Relaxed structures from a DFT study of In on Al's site near the interface of amorphous Al2O3 on amorphous InGaZn4O7

They can include metastable forms and reference structures, such as a clean host or a free molecule. Learned potentials proposed many of the starting structures, and made any amorphous part.

A periodic cell (Al103Ga22In23O310Zn88), relaxed in HSE06:
546
Lattice="11 11 0 -11 11 0 0 0 25.5228" pbc="T T T"
Al 3.611 12.327 0.041
Zn 3.563 15.373 0.04
Zn 0.528 1.341 0.135
Zn 3.562 4.383 0.06
O -2.445 7.755 0.165
Zn 0.549 12.317 0.186
O -5.495 14.847 0.171
O 5.517 14.889 0.171
O -2.457 18.739 0.188
Zn -5.931 8.626 0.331
Al -0.319 15.555 0.337
Al -0.337 4.618 0.381
Zn 2.231 6.969 0.359
Zn -0.493 7.908 0.433
Zn 5.082 8.622 0.377
Zn 2.224 17.945 0.368
O -4.018 9.711 0.547
Ga -4.382 11.478 0.487
Ga 6.633 11.478 0.504
Zn -0.504 18.848 0.506
O 6.976 9.706 0.582
In -3.45 5.818 0.659
In -3.433 16.808 0.671
O -7.818 8.834 0.759
O 3.188 8.821 0.766
O 2.984 5.61 1.431
O -5.015 7.201 1.393
O 6.003 7.185 1.428
Zn -2.396 13.271 1.403
Zn 8.619 13.267 1.421
O 2.99 16.591 1.431
O -7.064 12.806 1.648
O 3.953 12.85 1.695
O -0.562 1.539 1.816
O -0.577 12.537 1.824
O -3.225 3.954 2.06
O 0.857 7.604 2.103
In -3.273 8.445 2.095
In 7.739 8.435 2.118
O -4.148 12.342 2.089
O 6.859 12.346 2.106
O -3.234 14.958 2.062
O -0.139 15.451 2.122
O 0.863 18.565 2.124
O -0.166 4.509 2.166
In -5.292 14.175 2.256
In 5.722 14.187 2.261
Zn 4.453 6.515 2.384
Zn 4.454 17.518 2.372
O -2.398 6.572 2.541
Zn 1.36 5.711 2.587
Zn -8.644 8.889 2.61
Zn 2.36 8.9 2.61
Zn 1.359 16.671 2.581
O -2.345 17.57 2.558
Zn -0.279 10.882 2.799
Zn 10.744 10.876 2.796
O -1.476 9.352 2.933
O -9.312 10.683 2.931
O -1.466 20.351 2.942
O 1.678 10.681 3.039
Ga -7.955 11.945 3.028
Zn 0.329 2.78 3.147
Ga 3.053 11.955 3.056
Zn 0.33 13.771 3.159
O -6.135 15.86 3.3
O 4.88 15.873 3.302
In -2.06 4.816 3.627
Zn -0.513 7.706 3.551
O -7.214 7.906 3.618
O 3.788 7.911 3.62
O -4.056 9.575 3.623
O 6.951 9.574 3.633
In -2.059 15.805 3.636
Zn -0.513 18.696 3.568
O 2.182 2.445 3.777
O -6.607 11.009 3.84
O 4.399 11.006 3.849
Zn -4.7 11.632 3.845
O 2.178 13.444 3.8
Zn 6.302 11.636 3.855
Zn -5.731 8.947 4.434
Zn 5.281 8.94 4.438
O -5.462 13.532 4.352
O 5.528 13.54 4.364
O 1.963 5.46 4.452
O 1.963 16.451 4.452
In 3.437 3.849 4.635
Ga -2.372 10.002 4.578
Ga 8.636 10.007 4.58
In 3.452 14.852 4.629
O -0.791 3.374 4.698
O -0.79 14.377 4.695
Zn -5.242 5.718 4.828
O -0.734 11.148 4.781
O 10.272 11.155 4.78
Zn -5.245 16.704 4.824
O 0.917 8.373 4.872
O 0.909 19.37 4.886
O -1.038 6.292 5.004
O -1.038 17.28 5.033
Zn 2.604 7.314 5.08
Zn 2.597 18.312 5.078
Zn 0.998 10.316 5.232
O -3.418 5.013 5.277
O -3.336 11.417 5.344
O 7.672 11.424 5.344
O -3.422 16.006 5.276
Zn -10.069 10.293 5.356
O -4.656 7.367 5.559
O 6.34 7.355 5.554
In 0.385 4.824 5.732
O -2.075 8.612 5.747
Zn -6.748 11.48 5.717
Zn 4.264 11.469 5.735
In 0.392 15.817 5.74
O -2.073 19.61 5.744
Ga -2.88 6.855 5.893
Zn -1.579 12.546 5.923
Zn 9.424 12.567 5.913
Ga -2.884 17.854 5.897
O -6.358 15.631 6.082
O 4.643 15.642 6.083
O -5.926 9.744 6.197
O 5.102 9.742 6.198
O -8.594 11.232 6.217
O 2.411 11.226 6.211
In -4.554 14.215 6.177
In 6.445 14.221 6.181
In -0.271 7.929 6.6
In -0.282 18.905 6.618
O 1.814 3.593 6.677
O 1.813 14.588 6.687
O 3.247 7.736 6.847
O 3.244 18.736 6.847
Zn -4.377 10.81 6.903
Zn 6.644 10.811 6.91
Zn 1.528 1.676 7.046
O -5.633 12.463 7.013
O 5.378 12.459 7.026
Zn 1.531 12.668 7.041
O -2.813 13.449 7.139
O 8.185 13.453 7.139
Zn -5.667 8.132 7.226
Zn 5.322 8.131 7.224
O 0.563 6.159 7.413
Zn -8.204 9.594 7.449
O 0.571 17.148 7.431
O 0.715 20.499 7.437
O 0.727 9.481 7.465
Zn 2.764 9.591 7.458
O -0.293 1.48 7.594
O -0.293 12.481 7.59
O -2.254 6.919 7.714
O -2.248 17.931 7.719
Zn 4.696 5.125 7.967
Zn 4.689 16.12 7.97
Zn 2.328 6.791 8.232
O 6.257 15.045 8.19
O -4.731 15.056 8.183
Zn 2.339 17.789 8.238
O -4.233 9.651 8.439
Zn -1.303 2.863 8.541
Ga 1.976 3.85 8.532
O -5.396 6.761 8.539
O 5.615 6.766 8.533
O 6.781 9.671 8.459
Zn -1.288 13.863 8.543
Ga 1.98 14.844 8.54
Zn 0.043 10.842 8.642
Zn -6.754 12.199 8.581
Zn 4.241 12.188 8.583
Zn 0.048 21.845 8.655
Zn -3.691 5.633 8.835
Zn -3.989 13.385 8.803
Zn 6.991 13.366 8.8
Zn -3.678 16.638 8.84
O -7.153 10.318 8.928
O 3.837 10.308 8.921
O -8.427 13.142 8.911
O 2.567 13.129 8.902
Zn -0.748 5.725 8.956
Zn -0.726 16.721 8.979
O 3.128 5.136 9.114
In -2.669 8.521 9.127
In 8.34 8.532 9.141
O 3.127 16.132 9.123
O -2.209 4.477 9.338
O -2.191 15.478 9.335
O 0.403 4.025 9.424
O 0.414 15.016 9.446
O -1.491 10.133 9.687
O 9.523 10.138 9.707
O 2.36 7.761 9.842
O 2.36 18.768 9.842
O -5.299 12.422 9.928
O 5.684 12.413 9.944
Zn -5.289 10.25 10.086
Zn 5.721 10.262 10.101
O -2.421 13.054 10.078
O 8.559 13.054 10.072
O 1.175 10.977 10.25
O -0.541 7.137 10.261
O -9.809 10.982 10.255
O -0.529 18.142 10.271
O -3.455 7.102 10.405
Zn -5.464 7.285 10.403
Zn 5.54 7.302 10.389
O -3.446 18.105 10.412
In -8.137 9.63 10.699
In 2.857 9.627 10.691
Ga -2.427 11.38 10.813
Ga 8.586 11.39 10.834
In -8.838 12.707 10.991
In 2.147 12.7 10.982
Ga -2.581 3.686 11.106
Ga 1.098 7.279 11.053
Ga -2.545 14.694 11.107
Ga 1.111 18.281 11.065
Zn 3.484 5.125 11.232
O -6.227 8.854 11.243
O 4.774 8.865 11.237
Zn 3.485 16.115 11.243
O -4.364 14.915 11.334
Zn 0.409 4.418 11.387
Zn -0.213 9.969 11.384
O -3.813 10.392 11.361
O 7.198 10.404 11.38
Ga -5.564 13.492 11.388
Ga 5.405 13.482 11.404
O 6.602 14.907 11.358
Zn 0.429 15.421 11.411
Zn -0.195 20.994 11.416
O -7.264 14.204 11.516
O 3.704 14.192 11.501
Zn -2.011 6.97 11.72
Zn -1.995 17.987 11.732
O -1.405 4.942 11.838
O -7.499 11.334 11.826
O 3.476 11.325 11.83
O -1.382 15.959 11.847
O 4.961 6.169 11.933
O 1.716 5.79 12.038
O -6.048 6.161 11.955
O 1.209 8.825 12.036
O 1.223 19.827 12.045
O 1.729 16.796 12.063
O 0.752 2.683 12.166
O -1.201 11.425 12.164
O 9.826 11.467 12.165
O 0.736 13.668 12.161
O -1.576 8.662 12.638
Zn -4.489 16.345 12.74
O -1.565 19.685 12.651
Zn -4.529 5.307 12.79
O -2.556 2.629 12.878
O -2.503 13.66 12.885
Zn -6.251 7.875 12.99
Zn 4.744 7.873 12.978
Zn -3.231 9.598 13.023
Zn 7.764 9.603 13.038
Ga -0.809 2.015 13.14
O 5.621 12.646 13.145
O -5.334 12.656 13.125
Ga -0.794 12.966 13.109
Al -6.852 11.563 13.422
Al 4.105 11.554 13.431
O -3.007 6.263 13.613
O -2.969 17.285 13.605
Zn 0.037 8.604 13.691
Zn 0.048 19.59 13.698
Zn -1.341 5.317 13.787
Zn -1.314 16.314 13.806
O 3.016 7.564 13.875
O 3.04 18.57 13.916
Al 2.012 6.104 14.019
Zn -6.666 14.312 14.011
Zn 1.592 2.703 14.132
O -4.648 8.348 14.114
O 6.352 8.361 14.095
Ga 7.117 13.425 14.124
Ga -3.857 13.468 14.107
Zn 4.313 14.266 14.096
Al 2.043 17.107 14.059
O 2.742 4.469 14.202
O 0.224 6.686 14.216
Zn 1.56 13.735 14.164
O -7.775 12.708 14.274
O 3.174 12.687 14.289
O -4.767 15.123 14.282
O 2.747 15.465 14.255
O 0.263 17.695 14.268
O 0.206 1.274 14.427
O -0.518 3.739 14.37
O -6.747 10.023 14.354
O 4.23 10.01 14.353
O 0.193 12.277 14.435
O -0.419 14.787 14.412
O 6.189 15.076 14.351
O -3.747 10.648 14.604
O 7.228 10.658 14.623
O 1.255 9.651 14.841
O 1.255 20.652 14.828
Al -3.427 7.336 14.984
Al 2.867 8.936 14.958
Al -8.122 8.966 14.973
Al -3.428 18.348 14.972
Al -5.175 9.79 15.261
Al 5.798 9.79 15.259
Al -10.621 11.014 15.551
Al 0.387 11.024 15.564
O -1.941 7.838 15.839
O -3.189 12.911 15.761
O 7.802 12.899 15.78
O -1.975 18.86 15.859
O 4.347 5.73 15.99
O 1.821 6.035 15.969
Al 0.179 6.727 16.042
O -1.261 10.433 15.95
O 9.73 10.45 15.984
Al -2.844 11.206 15.975
Al 8.136 11.193 16.001
Al -5.085 15.816 16.012
O 4.363 16.71 16.044
O 1.875 17.053 16.029
Al -0.267 3.797 16.081
Al 2.977 4.476 16.103
O -6.317 14.312 16.068
Al -0.211 14.818 16.128
Al 5.903 15.788 16.069
Al 0.241 17.741 16.09
O 1.474 3.321 16.194
O -4.162 6.38 16.245
O 4.592 14.257 16.178
Al 2.99 15.451 16.171
O -4.214 17.421 16.211
O 1.515 14.287 16.278
O -5.591 11.195 16.538
O -0.912 5.436 16.57
O 3.18 8.416 16.603
O -7.82 8.491 16.631
O 5.336 11.183 16.563
O -0.848 16.462 16.629
O -4.605 8.912 16.705
O 6.339 8.916 16.703
O -3.544 15.206 16.904
O -3.605 4.16 16.984
Al -1.262 8.981 16.965
O -10.024 11.542 17.032
Al -6.066 12.847 17.005
Al -1.268 19.983 16.982
O 0.333 8.196 17.064
O 0.915 11.566 17.068
Al 4.846 12.794 17.129
O 0.34 19.228 17.079
O -1.132 2.878 17.235
O -1.128 13.907 17.248
Al 1.636 2.045 17.42
Al 3.513 6.508 17.392
Al 3.478 17.51 17.427
Al -2.47 5.391 17.53
Al 1.627 13.023 17.542
Al 7.968 13.547 17.533
Al -3.006 13.593 17.509
Al -2.416 16.386 17.553
O -3.202 11.006 17.715
O 7.735 11.003 17.737
O -7.664 12.706 17.693
Al -4.599 7.473 17.806
Al 6.414 7.462 17.784
Al 1.915 8.639 17.839
O 3.083 4.726 17.897
Al 1.917 19.715 17.869
Al 6.079 10.248 17.982
Al -4.862 10.279 17.982
O 3.289 12.538 17.95
O 3.068 15.743 17.957
O 6.173 13.345 18.221
O -4.801 13.433 18.161
O 5.011 6.574 18.438
O -5.998 6.578 18.452
O -3.239 6.601 18.581
O 2.403 7.17 18.62
O -3.239 17.585 18.565
O 2.385 18.23 18.644
O -1.492 9.428 18.672
O -1.535 20.411 18.684
O 2.209 10.025 18.84
O 1.128 2.911 18.877
O 1.099 13.949 18.941
O -8.935 10.041 18.972
Al -0.787 3.06 19.084
O -1.829 4.57 19.081
O -5.062 8.842 19.067
O 5.993 8.82 19.082
O -2.195 12.905 19.075
O 8.801 12.893 19.074
Al -0.792 14.081 19.108
O -1.848 15.566 19.102
Al -2.027 11.146 19.227
Al 3.321 11.333 19.246
O 5.079 11.127 19.326
Al 8.926 11.13 19.262
O -5.654 11.262 19.313
Al 2.503 4.163 19.431
In -7.66 11.617 19.402
Al 2.516 15.197 19.512
Al -5.266 14.056 19.727
Al 5.738 14.1 19.734
O -4.554 4.697 20.067
O 1.148 5.245 20.074
Al -2.816 5.61 20.145
Al -5.819 5.937 20.085
Al 5.188 5.922 20.066
O 0.735 8.391 20.147
Al -0.991 8.492 20.063
O -7.118 13.967 20.082
O 3.944 14.1 20.116
O -4.576 15.665 20.051
O 1.127 16.295 20.079
Al -1.044 19.483 20.086
Al -2.847 16.604 20.158
Al 2.02 6.934 20.327
O -0.312 11.249 20.269
O 10.568 11.196 20.318
O 0.674 19.373 20.281
Al 1.182 10.131 20.425
Al 1.989 17.97 20.351
O -1.678 6.992 20.461
Al -9.921 10.122 20.528
O -1.697 17.963 20.472
O 3.585 5.496 20.621
Al -5.981 8.648 20.565
Al 5.054 8.623 20.567
O -3.176 10.8 20.568
O 7.731 10.812 20.565
O 3.568 16.561 20.646
O 2.45 11.403 20.788
O -0.422 2.976 20.914
Al 6.085 11.336 20.866
Al -4.803 11.37 20.924
O -0.471 14.028 20.947
O -7.699 8.312 20.994
O 3.323 8.292 20.963
O -8.86 11.499 21.016
O 5.857 7.133 21.189
O -5.158 7.17 21.191
O -5.13 13.089 21.2
O 5.904 13.062 21.154
Al 0.606 4.297 21.429
Al 0.563 15.363 21.432
O -5.755 10.033 21.612
Al -0.252 1.39 21.702
O -1.449 9.164 21.656
O 5.288 9.967 21.659
Al -0.244 12.429 21.667
O -1.563 20.137 21.663
Al -6.815 13.63 21.898
Al 4.261 13.617 21.851
O -2.593 5.518 22.02
O 2.177 14.751 22.045
O -2.654 16.522 22.03
O 2.224 3.705 22.074
O 1.842 6.604 22.124
Al -1.967 7.271 22.187
Al -2.543 10.477 22.225
Al 8.396 10.486 22.229
O 1.829 17.605 22.154
Al -1.997 18.28 22.196
O 0.961 10.049 22.357
Al 3.288 5.313 22.509
O -1.743 12.124 22.54
O 9.21 12.126 22.535
Al 3.272 16.313 22.513
O 0.826 21.096 22.517
Al 2.354 11.304 22.576
Al 2.982 8.049 22.733
Al -8.025 8.029 22.756
Al -8.772 11.338 22.791
O -7.107 12.133 22.812
O 3.96 12.132 22.768
O -6.294 15.071 22.835
O 4.707 15.061 22.828
O -4.155 11.313 22.932
O 1.076 12.6 22.928
O -0.181 4.742 22.975
O -3.362 7.908 23.003
O 7.617 7.881 23.049
O 6.818 11.311 22.999
O -0.229 15.802 22.969
O 0.95 1.671 23.078
Al -5.029 7.203 23.074
Al 5.967 7.183 23.091
O -6.79 6.795 23.172
O 4.208 6.803 23.15
O -0.556 7.455 23.262
Al -2.055 15.573 23.347
O -0.597 18.461 23.297
Al -2.034 4.561 23.351
Al -0.372 9.274 23.36
Al -5.984 10.541 23.352
Al 5.064 10.547 23.385
O -3.449 14.361 23.41
O 7.554 14.372 23.415
O -7.761 9.787 23.471
O 3.258 9.829 23.477
Al -3.102 12.643 23.538
Al -0.446 20.265 23.475
Al 7.878 12.648 23.554
Al 0.832 6.338 23.654
Al 0.799 17.336 23.662
Al 1.594 3.308 23.818
Al 1.645 14.248 23.772
O -2.028 9.926 23.888
O 8.921 9.935 23.917
O -5.253 8.861 24.047
Al -4.964 15.189 24.013
Al 6.038 15.21 24.005
O 2.271 5.101 24.089
O 5.738 8.847 24.09
O 2.269 16.066 24.096
O -4.465 5.87 24.205
O 1.939 7.853 24.198
O -4.488 16.85 24.238
O 1.914 18.833 24.219
Al -3.303 8.874 24.536
Al 7.669 8.861 24.566
O 3.011 13.715 24.765
O -8.009 13.756 24.769
Al -8.918 9.518 24.989
Al 2.119 9.555 24.987
O -5.962 11.39 25.045
O -1.928 4.756 25.126
O 0.3 9.516 25.069
O 5.036 11.391 25.084
O 0.384 14.139 25.091
O -1.933 15.721 25.13
O 0.405 3.212 25.194
O 0.266 20.47 25.173
O -8.854 11.319 25.271
O -3.003 12.441 25.258
O 7.999 12.456 25.276
O 0.341 6.162 25.428
O 0.337 17.123 25.436
O 2.168 11.3 25.495
Al -7.396 12.335 25.497
